Relaxed structures: Pnma BaSi2O5(100) on Fd-3m Si(111)

3 cells of BaSi2O5(100) on 8 of Si(111), with [010] along [10-1]; the film is strained by +0.3% and −3.2% in the plane and +1.4% along its normal. The learned potential PET-MAD placed the film on the substrate, for up to three pairs of terminations. DFT then relaxed up to 6 Å on each side of the interface, with the rest of the substrate held and the rest of the film rigid, and the same atoms of each slab alone.

The interface (18 Ba, 8 H, 90 O and 164 Si atoms), relaxed in r2SCAN+rVV10:
280
Lattice="7.6806 0 0 0 13.3032 0 0 0 60.48" pbc="T T F"
H 0.012 0.006 7.105
H 3.852 0.006 7.105
H 1.932 3.332 7.105
H 5.772 3.332 7.105
H 0.012 6.657 7.105
H 3.852 6.657 7.105
H 1.932 9.983 7.105
H 5.772 9.983 7.105
Si 0.009 0.004 8.598
Si 3.849 0.004 8.598
Si 1.929 3.33 8.598
Si 5.769 3.33 8.598
Si 0.009 6.655 8.598
Si 3.849 6.655 8.598
Si 1.929 9.981 8.598
Si 5.769 9.981 8.598
Si 1.928 1.111 9.355
Si 5.768 1.111 9.355
Si 0.008 4.437 9.355
Si 3.848 4.437 9.355
Si 1.928 7.763 9.355
Si 5.768 7.763 9.355
Si 0.008 11.088 9.355
Si 3.848 11.088 9.355
Si 1.929 1.112 11.704
Si 5.77 1.112 11.704
Si 0.009 4.438 11.704
Si 3.85 4.438 11.704
Si 1.929 7.764 11.704
Si 5.77 7.764 11.704
Si 0.009 11.09 11.704
Si 3.85 11.09 11.704
Si 0.01 2.22 12.483
Si 3.85 2.22 12.483
Si 1.93 5.546 12.483
Si 5.77 5.546 12.483
Si 0.01 8.872 12.483
Si 3.85 8.872 12.483
Si 1.93 12.198 12.483
Si 5.77 12.198 12.483
Si 0 2.217 14.83
Si 3.84 2.217 14.83
Si 1.92 5.543 14.83
Si 5.76 5.543 14.83
Si 0 8.869 14.83
Si 3.84 8.869 14.83
Si 1.92 12.195 14.83
Si 5.76 12.195 14.83
Si 0 0 15.614
Si 3.84 0 15.614
Si 1.92 3.326 15.614
Si 5.76 3.326 15.614
Si 0 6.652 15.614
Si 3.84 6.652 15.614
Si 1.92 9.977 15.614
Si 5.76 9.977 15.614
Si 0 0 17.966
Si 3.84 0 17.966
Si 1.92 3.326 17.966
Si 5.76 3.326 17.966
Si 0 6.652 17.966
Si 3.84 6.652 17.966
Si 1.92 9.977 17.966
Si 5.76 9.977 17.966
Si 1.92 1.109 18.749
Si 5.76 1.109 18.749
Si 0 4.434 18.749
Si 3.84 4.434 18.749
Si 1.92 7.76 18.749
Si 5.76 7.76 18.749
Si 0 11.086 18.749
Si 3.84 11.086 18.749
Si 1.92 1.109 21.101
Si 5.76 1.109 21.101
Si 0 4.434 21.101
Si 3.84 4.434 21.101
Si 1.92 7.76 21.101
Si 5.76 7.76 21.101
Si 0 11.086 21.101
Si 3.84 11.086 21.101
Si 0 2.217 21.885
Si 3.84 2.217 21.885
Si 1.92 5.543 21.885
Si 5.76 5.543 21.885
Si 0 8.869 21.885
Si 3.84 8.869 21.885
Si 1.92 12.195 21.885
Si 5.76 12.195 21.885
Si 0 2.217 24.237
Si 3.84 2.217 24.237
Si 1.92 5.543 24.237
Si 5.76 5.543 24.237
Si 0 8.869 24.237
Si 3.84 8.869 24.237
Si 1.92 12.195 24.237
Si 5.76 12.195 24.237
Si 0 0 25.02
Si 3.84 0 25.02
Si 1.92 3.326 25.02
Si 5.76 3.326 25.02
Si 0 6.652 25.02
Si 3.84 6.652 25.02
Si 1.92 9.977 25.02
Si 5.76 9.977 25.02
Si 7.678 0.005 27.395
Si 1.915 3.313 27.382
Si 5.761 3.314 27.382
Si 3.839 6.633 27.373
Si 7.678 6.646 27.388
Si 1.918 9.968 27.391
Si 5.759 9.969 27.391
Si 3.839 13.288 27.392
Si 1.932 1.101 28.185
Si 5.744 1.103 28.186
Si 3.838 4.419 28.155
Si 7.679 4.436 28.164
Si 1.93 7.746 28.157
Si 5.746 7.747 28.157
Si 3.838 11.068 28.181
Si 7.679 11.09 28.168
Si 7.675 4.347 30.532
Si 3.836 4.451 30.545
Si 1.905 7.746 30.529
Si 5.764 7.745 30.53
Si 1.802 1.148 30.569
Si 5.868 1.146 30.57
Si 3.838 11.103 30.567
Si 7.673 11.089 30.555
Si 3.836 2.181 30.904
Si 3.835 8.862 31.137
Si 7.674 8.867 31.137
Si 1.89 5.521 31.153
Si 5.78 5.521 31.16
Si 1.91 12.219 31.169
Si 5.761 12.22 31.185
Si 7.675 2.253 31.562
Ba 0.018 0.171 34.457
Ba 0.017 4.545 34.451
Ba 0.019 9.031 34.523
O 1.605 2.187 34.85
O 6.109 2.184 34.85
O 1.568 6.608 34.835
O 6.143 6.608 34.829
O 1.593 11.082 34.822
O 6.123 11.082 34.82
O 3.857 7.668 35.788
O 3.858 12.153 35.839
O 3.858 3.284 35.87
Si 2.346 2.745 36.128
Si 5.369 2.743 36.127
Si 2.346 7.156 36.097
Si 5.369 7.155 36.093
Si 2.344 11.626 36.104
Si 5.372 11.624 36.103
O 6.227 8.45 36.647
O 1.455 4.023 36.662
O 6.262 4.021 36.661
O 1.489 8.452 36.65
O 1.464 12.904 36.654
O 6.253 12.902 36.653
O 5.276 6.239 37.45
O 2.43 10.685 37.445
O 5.285 10.682 37.442
O 2.433 1.816 37.476
O 5.281 1.814 37.475
O 2.439 6.241 37.454
Si 1.556 0.541 37.985
Si 6.159 0.539 37.984
Si 1.555 4.978 37.982
Si 6.16 4.977 37.98
Si 1.564 9.409 37.971
Si 6.151 9.407 37.968
O 0.017 9.901 38.239
O 0.017 1.044 38.274
O 0.017 5.49 38.27
O 2.19 4.4 39.308
O 5.523 4.397 39.305
O 2.194 8.838 39.302
O 5.52 8.833 39.297
O 2.19 13.255 39.307
O 5.524 13.251 39.304
Ba 3.859 2.324 39.885
Ba 3.859 6.759 39.885
Ba 3.859 11.193 39.885
Ba 0.016 4.315 41.065
Ba 0.016 8.75 41.065
Ba 0.016 13.184 41.065
O 6.019 2.259 41.645
O 6.019 6.693 41.645
O 6.019 11.127 41.645
O 1.673 2.277 41.662
O 1.673 6.712 41.662
O 1.673 11.146 41.662
O 3.854 1.194 42.682
O 3.854 5.628 42.682
O 3.854 10.063 42.682
Si 2.321 1.694 42.982
Si 5.389 1.691 42.978
Si 2.321 6.128 42.982
Si 5.389 6.126 42.978
Si 2.321 10.563 42.982
Si 5.389 10.56 42.978
O 1.451 0.411 43.49
O 6.254 0.403 43.481
O 1.451 4.846 43.49
O 6.254 4.838 43.481
O 1.451 9.28 43.49
O 6.254 9.272 43.481
O 2.415 2.624 44.321
O 5.295 2.626 44.314
O 2.415 7.058 44.321
O 5.295 7.061 44.314
O 2.415 11.493 44.321
O 5.295 11.495 44.314
Si 1.55 3.912 44.826
Si 6.161 3.911 44.823
Si 1.55 8.346 44.826
Si 6.161 8.345 44.823
Si 1.55 12.78 44.826
Si 6.161 12.78 44.823
O 0.015 3.416 45.124
O 0.015 7.851 45.124
O 0.015 12.285 45.124
O 5.511 0.059 46.142
O 5.511 4.493 46.142
O 5.511 8.927 46.142
O 2.18 0.044 46.158
O 2.18 4.479 46.158
O 2.18 8.913 46.158
Ba 3.858 2.102 46.739
Ba 3.858 6.536 46.739
Ba 3.858 10.97 46.739
Ba 0.017 0.107 47.921
Ba 0.017 4.542 47.921
Ba 0.017 8.976 47.921
O 1.697 2.166 48.502
O 6.045 2.151 48.517
O 1.697 6.601 48.502
O 6.045 6.586 48.517
O 1.697 11.035 48.502
O 6.045 11.02 48.517
O 3.868 3.229 49.543
O 3.868 7.663 49.543
O 3.868 12.098 49.543
Si 2.323 2.746 49.828
Si 5.41 2.738 49.835
Si 2.323 7.18 49.828
Si 5.41 7.172 49.835
Si 2.323 11.615 49.828
Si 5.41 11.607 49.835
O 1.459 4.027 50.344
O 1.459 8.461 50.344
O 1.459 12.896 50.344
O 6.277 4.015 50.355
O 6.277 8.449 50.355
O 6.277 12.883 50.355
O 2.399 1.809 51.163
O 5.325 1.798 51.167
O 2.399 6.243 51.163
O 5.325 6.232 51.167
O 2.399 10.678 51.163
O 5.325 10.667 51.167
Si 1.545 0.507 51.703
Si 6.187 0.5 51.71
Si 1.545 4.941 51.703
Si 6.187 4.935 51.71
Si 1.545 9.376 51.703
Si 6.187 9.369 51.71
O 0.025 1.005 51.985
O 0.025 5.439 51.985
O 0.025 9.874 51.985
O 2.316 4.399 52.968
O 5.417 4.395 52.977
O 2.316 8.833 52.968
O 5.417 8.83 52.977
O 2.316 13.268 52.968
O 5.417 13.264 52.977
Ba 3.864 2.352 53.339
Ba 3.864 6.786 53.339
Ba 3.864 11.221 53.339

The strained slab of Pnma BaSi2O5(100) alone (18 Ba, 90 O and 36 Si atoms), relaxed in r2SCAN+rVV10:
144
Lattice="7.6806 0 0 0 13.3032 0 0 0 32" pbc="T T F"
Ba 0.02 0.154 6.58
Ba 0.02 4.589 6.58
Ba 0.019 9.023 6.58
O 1.568 2.202 6.936
O 6.148 2.198 6.933
O 1.568 6.636 6.936
O 6.148 6.633 6.933
O 1.568 11.07 6.936
O 6.148 11.067 6.933
O 3.859 3.255 7.915
O 3.859 7.689 7.915
O 3.859 12.124 7.915
Si 2.342 2.747 8.201
Si 5.376 2.743 8.199
Si 2.342 7.181 8.201
Si 5.375 7.178 8.199
Si 2.342 11.616 8.201
Si 5.375 11.612 8.199
O 1.478 4.044 8.74
O 6.243 4.038 8.738
O 1.478 8.478 8.739
O 6.243 8.472 8.739
O 1.478 12.913 8.739
O 6.243 12.907 8.738
O 2.43 1.829 9.556
O 5.285 1.823 9.552
O 2.43 6.263 9.556
O 5.285 6.257 9.552
O 2.43 10.698 9.556
O 5.285 10.692 9.552
Si 6.157 0.548 10.07
Si 1.561 0.552 10.072
Si 1.561 4.986 10.072
Si 6.156 4.982 10.07
Si 1.561 9.421 10.072
Si 6.156 9.416 10.07
O 0.018 1.048 10.351
O 0.017 5.482 10.352
O 0.017 9.916 10.352
O 2.194 4.404 11.396
O 5.522 4.397 11.392
O 2.194 8.838 11.396
O 5.522 8.832 11.392
O 2.194 13.272 11.396
O 5.522 13.266 11.392
Ba 3.859 2.334 11.98
Ba 3.859 6.769 11.98
Ba 3.859 11.203 11.98
Ba 0.016 4.326 13.161
Ba 0.016 8.76 13.161
Ba 0.016 13.194 13.161
O 6.019 2.269 13.74
O 6.019 6.703 13.74
O 6.019 11.138 13.74
O 1.673 2.287 13.757
O 1.673 6.722 13.757
O 1.673 11.156 13.757
O 3.854 1.204 14.777
O 3.854 5.639 14.777
O 3.854 10.073 14.777
Si 2.321 1.704 15.077
Si 5.389 1.702 15.073
Si 2.321 6.138 15.077
Si 5.389 6.136 15.073
Si 2.321 10.573 15.077
Si 5.389 10.57 15.073
O 1.452 0.421 15.585
O 6.254 0.414 15.576
O 6.254 4.848 15.576
O 1.452 4.856 15.585
O 1.452 9.29 15.585
O 6.254 9.282 15.576
O 2.415 2.634 16.416
O 5.296 2.636 16.409
O 2.415 7.068 16.416
O 5.296 7.071 16.409
O 2.415 11.503 16.416
O 5.296 11.505 16.409
Si 1.551 3.922 16.921
Si 6.162 3.921 16.918
Si 1.551 8.356 16.921
Si 6.162 8.356 16.918
Si 1.551 12.79 16.921
Si 6.162 12.79 16.918
O 0.015 3.426 17.219
O 0.015 7.861 17.219
O 0.015 12.295 17.219
O 5.512 0.069 18.237
O 5.512 4.503 18.237
O 5.512 8.938 18.237
O 2.181 0.054 18.253
O 2.181 4.489 18.253
O 2.181 8.923 18.253
Ba 3.858 2.112 18.834
Ba 3.858 6.546 18.834
Ba 3.858 10.981 18.834
Ba 0.018 0.117 20.016
Ba 0.018 4.552 20.016
Ba 0.018 8.986 20.016
O 1.697 2.177 20.597
O 6.046 2.162 20.612
O 1.697 6.611 20.597
O 6.046 6.596 20.612
O 1.697 11.045 20.597
O 6.046 11.03 20.612
O 3.869 3.239 21.638
O 3.869 7.674 21.638
O 3.869 12.108 21.638
Si 5.41 2.748 21.93
Si 2.323 2.756 21.923
Si 2.323 7.191 21.923
Si 5.41 7.182 21.93
Si 2.323 11.625 21.923
Si 5.41 11.617 21.93
O 1.459 4.037 22.439
O 6.277 4.025 22.45
O 1.459 8.472 22.439
O 6.277 8.459 22.45
O 1.459 12.906 22.439
O 6.277 12.894 22.45
O 2.4 1.819 23.259
O 5.325 1.808 23.262
O 5.325 6.242 23.262
O 2.4 6.254 23.259
O 2.4 10.688 23.259
O 5.325 10.677 23.262
Si 1.545 0.517 23.799
Si 6.187 0.51 23.805
Si 6.187 4.945 23.805
Si 1.545 4.952 23.799
Si 1.545 9.386 23.799
Si 6.187 9.379 23.805
O 0.025 1.015 24.08
O 0.025 5.449 24.08
O 0.025 9.884 24.08
O 2.316 4.409 25.063
O 5.417 4.406 25.073
O 2.316 8.844 25.063
O 5.417 8.84 25.073
O 2.316 13.278 25.063
O 5.417 13.274 25.073
Ba 3.864 2.362 25.434
Ba 3.864 6.796 25.434
Ba 3.864 11.231 25.434
